Relaxed structures from a DFT study of the Si vacancy on Si-terminated fluorite CoSi2(311)

They can include metastable forms and reference structures, such as a clean host or a free molecule. Learned potentials proposed many of the starting structures, and made any amorphous part.

A slab (Co25Si59, net moment 1.5 μB), relaxed in r2SCAN with the first 35 atoms held:
84
Lattice="9.3966 -6.233 0 9.3966 6.233 0 0 0 24" pbc="T T F"
Si 1.879 0.567 6.5
Si 5.638 0.567 6.5
Si 9.397 0.567 6.5
Si 13.155 0.567 6.5
Si 16.914 0.567 6.5
Si 3.759 -1.133 7.301
Si 7.517 -1.133 7.301
Si 11.276 -1.133 7.301
Si 15.035 -1.133 7.301
Si 9.397 5.1 7.301
Co 9.397 -5.1 7.702
Co 3.759 1.133 7.702
Co 7.517 1.133 7.702
Co 11.276 1.133 7.702
Co 15.035 1.133 7.702
Si 5.638 -2.833 8.103
Si 9.397 -2.833 8.103
Si 13.155 -2.833 8.103
Si 7.517 3.4 8.103
Si 11.276 3.4 8.103
Si 7.517 -4.533 8.904
Si 11.276 -4.533 8.904
Si 5.638 1.7 8.904
Si 9.397 1.7 8.904
Si 13.155 1.7 8.904
Co 3.759 -2.267 9.305
Co 7.517 -2.267 9.305
Co 11.276 -2.267 9.305
Co 15.035 -2.267 9.305
Co 9.397 3.966 9.305
Si 0 0 9.705
Si 3.759 0 9.705
Si 7.517 0 9.705
Si 11.276 0 9.705
Si 15.035 0 9.705
Si 13.152 -1.672 10.441
Si 7.523 4.512 10.444
Si 5.641 -1.665 10.502
Si 11.284 4.502 10.466
Si 9.397 -1.691 10.553
Co 1.854 0.559 10.891
Co 5.647 0.613 10.914
Co 9.386 0.591 10.932
Co 13.163 0.58 10.882
Co 16.906 0.482 11.016
Si 7.533 -3.39 11.318
Si 11.239 -3.384 11.281
Si 13.192 2.846 11.299
Si 5.665 2.876 11.331
Si 9.389 2.895 11.372
Si 9.415 -5.019 12
Si 3.731 1.146 12.106
Si 11.313 1.108 12.103
Si 7.507 1.24 12.1
Si 15.018 1.224 12.058
Co 13.098 -2.83 12.372
Co 5.676 -2.748 12.538
Co 11.374 3.378 12.486
Co 7.462 3.712 12.602
Co 9.412 -2.831 12.668
Si 1.912 -0.645 12.758
Si 13.168 -0.601 12.837
Si 5.61 -0.473 12.902
Si 9.444 -0.533 12.928
Si 17.514 -0.355 13.342
Si 7.518 -2.05 13.64
Si 3.803 -2.146 13.681
Si 14.879 -2.379 13.76
Si 11.341 -2.215 13.775
Co 15.253 -0.152 13.845
Co 9.574 4.174 13.967
Co 3.62 0.076 14.177
Co 11.36 0.068 14.206
Co 7.508 0.207 14.175
Si 10.867 2.275 14.323
Si 8.088 2.4 14.295
Si 9.368 -4.442 14.363
Si 14.95 2.221 14.439
Si 3.709 2.346 14.423
Si 1.339 -0.143 14.965
Si 13.396 0.513 14.999
Si 5.537 0.566 15.122
Si 9.439 0.395 15.243
Si 16.728 0.957 15.295

A slab (Co25Si59, net moment 1.7 μB), relaxed in r2SCAN with the first 35 atoms held:
84
Lattice="9.3966 -6.233 0 9.3966 6.233 0 0 0 24" pbc="T T F"
Si 1.879 0.567 6.5
Si 5.638 0.567 6.5
Si 9.397 0.567 6.5
Si 13.155 0.567 6.5
Si 16.914 0.567 6.5
Si 3.759 -1.133 7.301
Si 7.517 -1.133 7.301
Si 11.276 -1.133 7.301
Si 15.035 -1.133 7.301
Si 9.397 5.1 7.301
Co 9.397 -5.1 7.702
Co 3.759 1.133 7.702
Co 7.517 1.133 7.702
Co 11.276 1.133 7.702
Co 15.035 1.133 7.702
Si 5.638 -2.833 8.103
Si 9.397 -2.833 8.103
Si 13.155 -2.833 8.103
Si 7.517 3.4 8.103
Si 11.276 3.4 8.103
Si 7.517 -4.533 8.904
Si 11.276 -4.533 8.904
Si 5.638 1.7 8.904
Si 9.397 1.7 8.904
Si 13.155 1.7 8.904
Co 3.759 -2.267 9.305
Co 7.517 -2.267 9.305
Co 11.276 -2.267 9.305
Co 15.035 -2.267 9.305
Co 9.397 3.966 9.305
Si 0 0 9.705
Si 3.759 0 9.705
Si 7.517 0 9.705
Si 11.276 0 9.705
Si 15.035 0 9.705
Si 5.635 -1.677 10.467
Si 13.158 -1.677 10.467
Si 7.517 4.53 10.473
Si 11.276 4.531 10.473
Si 9.397 -1.739 10.564
Co 9.397 0.525 10.919
Co 1.867 0.583 10.9
Co 5.637 0.581 10.912
Co 13.156 0.581 10.912
Co 16.927 0.583 10.9
Si 7.523 -3.368 11.323
Si 11.27 -3.368 11.323
Si 5.671 2.844 11.319
Si 9.396 2.816 11.348
Si 13.122 2.844 11.319
Si 9.397 -5.079 12.017
Si 7.525 1.136 12.114
Si 11.268 1.136 12.114
Si 3.754 1.154 12.114
Si 15.039 1.153 12.114
Co 5.619 -2.799 12.447
Co 13.174 -2.798 12.448
Co 7.521 3.437 12.512
Co 11.272 3.438 12.511
Co 9.397 -2.894 12.719
Si 1.912 -0.592 12.799
Si 16.881 -0.593 12.799
Si 5.604 -0.553 12.903
Si 9.397 -0.589 12.927
Si 13.188 -0.552 12.904
Si 3.784 -2.211 13.751
Si 7.452 -2.225 13.792
Si 11.341 -2.223 13.792
Si 15.01 -2.211 13.75
Co 9.397 4.574 14.029
Co 7.499 0.027 14.152
Co 11.293 0.03 14.155
Co 3.677 0.077 14.18
Co 15.117 0.076 14.18
Si 9.396 -4.41 14.393
Si 3.725 2.32 14.406
Si 7.567 2.29 14.399
Si 11.226 2.291 14.398
Si 15.066 2.32 14.406
Si 1.499 0.054 15.023
Si 17.294 0.053 15.023
Si 5.605 0.697 15.071
Si 9.395 0.693 15.11
Si 13.19 0.693 15.074
